Relaxed surfaces of Cs2RbYBr6 (Fm-3m)

Miller indices refer to the conventional cell with roughly a = 12.2 Å. A slab's termination, or an adsorbate's site, needn't be the most stable one. Unless it was free, the lattice is the bulk crystal's, which may come from another functional.

A (110) slab (18 Br, 6 Cs, 3 Rb and 3 Y atoms), relaxed in r2SCAN+rVV10 with the first 10 atoms held:
30
Lattice="8.3921 0 0 0 11.8682 0 0 0 28.6815" pbc="T T F"
Br 1.955 5.934 12.386
Br 6.437 5.934 12.386
Rb 0 0 14.341
Cs 4.196 2.967 14.341
Br 0 3.17 14.341
Y 0 5.934 14.341
Br 0 8.698 14.341
Cs 4.196 8.901 14.341
Br 1.955 5.934 16.295
Br 6.437 5.934 16.295
Br 2.012 0 8.487
Br 6.38 0 8.487
Rb 4.196 5.934 9.927
Y 4.196 0 10.118
Br 4.196 2.782 10.449
Br 4.196 9.086 10.449
Cs 0 2.358 10.624
Cs 0 9.51 10.624
Br 2.348 0 12.278
Br 6.044 0 12.278
Br 2.348 0 16.404
Br 6.044 0 16.404
Cs 0 2.358 18.057
Cs 0 9.51 18.057
Br 4.196 2.782 18.233
Br 4.196 9.086 18.233
Y 4.196 0 18.564
Rb 4.196 5.934 18.755
Br 2.012 0 20.195
Br 6.38 0 20.195

A (100) slab (18 Br, 6 Cs, 3 Rb and 3 Y atoms), relaxed in r2SCAN+rVV10 with the first 14 atoms held:
30
Lattice="8.3921 0 0 0 8.3921 0 0 0 34.1823" pbc="T T F"
Br 0 0 13.921
Cs 4.196 0 14.124
Cs 0 4.196 14.124
Br 4.196 4.196 14.327
Rb 0 0 17.091
Br 2.241 2.241 17.091
Br 6.151 2.241 17.091
Y 4.196 4.196 17.091
Br 2.241 6.151 17.091
Br 6.151 6.151 17.091
Br 4.196 4.196 19.856
Cs 4.196 0 20.058
Cs 0 4.196 20.058
Br 0 0 20.261
Br 0 0 8.425
Cs 4.196 0 9.204
Rb 4.196 4.196 11.027
Y 0 0 11.156
Br 2.016 1.916 11.356
Br 6.376 1.916 11.356
Br 2.016 6.476 11.356
Br 6.376 6.476 11.356
Br 2.016 1.916 22.827
Br 6.376 1.916 22.827
Br 2.016 6.476 22.827
Br 6.376 6.476 22.827
Y 0 0 23.026
Rb 4.196 4.196 23.156
Cs 4.196 0 24.979
Br 0 0 25.758

A (111) slab (24 Br, 8 Cs, 4 Rb and 4 Y atoms), relaxed in r2SCAN+rVV10 with the first 18 atoms held:
40
Lattice="8.3921 0 0 0 14.5355 0 0 0 30.0842" pbc="T T F"
Br 4.196 0.165 13.212
Br 2.241 3.551 13.212
Br 6.151 3.551 13.212
Br 0 7.433 13.212
Br 1.955 10.819 13.212
Br 6.437 10.819 13.212
Cs 0 0 13.329
Cs 4.196 7.268 13.329
Rb 0 4.845 15.042
Rb 4.196 12.113 15.042
Cs 4.196 2.423 16.755
Cs 0 9.69 16.755
Br 0 2.257 16.872
Br 2.241 6.139 16.872
Br 6.151 6.139 16.872
Br 4.196 9.525 16.872
Br 1.955 13.407 16.872
Br 6.437 13.407 16.872
Rb 0 0.013 8.045
Br 2.172 1.234 10.04
Br 6.22 1.234 10.04
Br 4.196 4.785 10.095
Br 2.063 8.514 10.105
Br 6.329 8.514 10.105
Br 0 12.048 10.05
Cs 0 5.091 10.512
Cs 4.196 11.742 10.575
Y 4.196 2.468 11.538
Y 0 9.648 11.512
Y 0 14.49 18.546
Y 4.196 7.311 18.572
Cs 0 5.216 19.509
Cs 4.196 11.867 19.573
Br 2.024 1.189 20.044
Br 6.368 1.189 20.044
Br 4.196 4.91 20.034
Br 2.133 8.444 19.979
Br 6.259 8.444 19.979
Br 0 12.173 19.989
Rb 4.196 2.41 22.039

A (210) slab (24 Br, 8 Cs, 4 Rb and 4 Y atoms), relaxed in r2SCAN+rVV10 with the first 16 atoms held:
40
Lattice="11.8682 0 0 -5.9341 13.2691 0 0 0 26.9953" pbc="T T F"
Br 5.934 6.725 11.989
Rb 0 0 12.171
Br 3.17 0 12.171
Y 5.934 0 12.171
Br 8.698 0 12.171
Br 0 6.544 12.352
Br 5.934 2.473 13.407
Cs -2.967 9.288 13.498
Cs 2.967 9.288 13.498
Br 0 2.835 13.588
Br 0 12.033 14.643
Y 0 5.308 14.825
Br 2.764 5.308 14.825
Rb 5.934 5.308 14.825
Br 9.104 5.308 14.825
Br 5.934 11.852 15.006
Br 3.172 8.614 8.539
Br 5.159 5.259 8.629
Br 8.246 7.953 8.817
Cs 3.175 12.419 8.828
Rb -0.169 7.935 9.268
Y 5.631 7.762 9.519
Br -0.547 2.005 9.569
Br 6.091 1.246 9.709
Cs 2.832 3.414 10.925
Br 5.606 10.244 10.852
Cs 8.621 3.729 11.127
Br 0.186 10.66 11.085
Cs 9.181 1.579 15.868
Br -0.186 7.917 15.911
Cs 3.102 1.894 16.07
Br 6.262 8.333 16.144
Br -0.157 4.062 17.287
Br 6.481 3.302 17.427
Y 6.237 10.815 17.477
Rb 0.169 10.641 17.728
Cs 8.693 6.158 18.167
Br 3.623 10.624 18.179
Br 0.775 0.049 18.367
Br -3.172 9.962 18.457

A (211) slab (30 Br, 10 Cs, 5 Rb and 5 Y atoms), relaxed in r2SCAN+rVV10 with the first 14 atoms held:
50
Lattice="8.3921 0 0 0 20.5563 0 0 0 28.3275" pbc="T T F"
Br 1.955 11.874 12.87
Br 6.437 11.874 12.87
Br 2.241 1.83 13.035
Br 6.151 1.83 13.035
Br 0 8.682 13.998
Y 4.196 3.426 14.164
Cs 4.196 8.565 14.164
Rb 4.196 13.704 14.164
Cs 4.196 18.843 14.164
Br 0 18.726 14.329
Br 2.241 5.022 15.292
Br 6.151 5.022 15.292
Br 1.955 15.534 15.458
Br 6.437 15.534 15.458
Br 2.256 15.147 8.719
Br 6.136 15.147 8.719
Rb 4.196 6.744 9.101
Br 0 11.844 9.485
Y 4.196 16.879 9.491
Br 0 2.976 9.579
Br 2.344 18.93 9.738
Br 6.048 18.93 9.738
Cs 4.196 1.57 9.933
Cs 4.196 12.177 9.854
Br 2.074 8.583 10.739
Br 6.318 8.583 10.739
Rb 0 0.099 11.266
Cs 0 15.056 11.645
Y 0 10.235 11.67
Br 4.196 4.984 11.833
Br 4.196 16.075 12.048
Cs 0 5.277 12.222
Cs 0 1.575 16.106
Br 4.196 11.333 16.28
Br 4.196 1.868 16.495
Cs 0 12.353 16.682
Y 0 17.174 16.657
Rb 0 6.753 17.061
Br 2.074 18.826 17.589
Br 6.318 18.826 17.589
Cs 4.196 5.282 18.395
Cs 4.196 15.232 18.474
Br 2.344 8.478 18.59
Br 6.048 8.478 18.59
Br 0 3.876 18.749
Y 4.196 10.53 18.837
Br 0 15.564 18.843
Rb 4.196 0.108 19.226
Br 2.256 12.262 19.608
Br 6.136 12.262 19.608

A (110) slab (30 Br, 10 Cs, 5 Rb and 5 Y atoms), relaxed in r2SCAN+rVV10 with the first 14 atoms held:
50
Lattice="8.3921 0 0 0 11.8682 0 0 0 37.0736" pbc="T T F"
Br 1.955 5.934 16.295
Br 6.437 5.934 16.295
Br 2.241 0 16.582
Br 6.151 0 16.582
Y 4.196 0 18.537
Br 4.196 2.764 18.537
Cs 0 2.967 18.537
Rb 4.196 5.934 18.537
Cs 0 8.901 18.537
Br 4.196 9.104 18.537
Br 2.241 0 20.492
Br 6.151 0 20.492
Br 1.955 5.934 20.778
Br 6.437 5.934 20.778
Br 2.007 0 8.585
Br 6.385 0 8.585
Rb 4.196 5.934 9.866
Y 4.196 0 10.207
Br 4.196 2.785 10.526
Br 4.196 9.083 10.526
Cs 0 2.378 10.71
Cs 0 9.49 10.71
Br 1.954 5.934 12.303
Br 6.438 5.934 12.303
Br 2.359 0 12.381
Br 6.033 0 12.381
Y 0 5.934 14.302
Rb 0 0 14.443
Cs 4.196 2.908 14.383
Br 0 3.171 14.389
Br 0 8.698 14.389
Cs 4.196 8.961 14.383
Rb 0 0 22.631
Cs 4.196 2.908 22.691
Br 0 3.171 22.685
Br 0 8.698 22.685
Cs 4.196 8.961 22.691
Y 0 5.934 22.771
Br 2.359 0 24.693
Br 6.033 0 24.693
Br 1.954 5.934 24.77
Br 6.438 5.934 24.77
Cs 0 2.378 26.364
Cs 0 9.49 26.364
Br 4.196 2.785 26.548
Br 4.196 9.083 26.548
Y 4.196 0 26.867
Rb 4.196 5.934 27.208
Br 2.007 0 28.489
Br 6.385 0 28.489
